Relaxed surfaces of InAsSe (Pnma)

Miller indices refer to the conventional cell with roughly a = 7.8 Å, b = 3.9 Å, c = 11.6 Å. A slab's termination, or an adsorbate's site, needn't be the most stable one. Unless it was free, the lattice is the bulk crystal's, which may come from another functional.

A (001) slab (4 As, 4 In and 4 Se atoms), relaxed in r2SCAN+rVV10:
12
Lattice="3.8933 0 0 0 7.4945 0 0 0 23.2339" pbc="T T F"
Se 2.92 3.424 7.163
As 0.973 0.049 7.985
In 0.973 4.943 8.007
As 2.92 7.44 9.652
In 2.92 2.546 9.758
Se 0.973 4.082 10.604
Se 0.973 0.334 12.63
In 2.92 6.293 13.475
As 2.92 3.692 13.582
In 0.973 1.196 15.227
As 0.973 3.797 15.249
Se 2.92 7.171 16.071
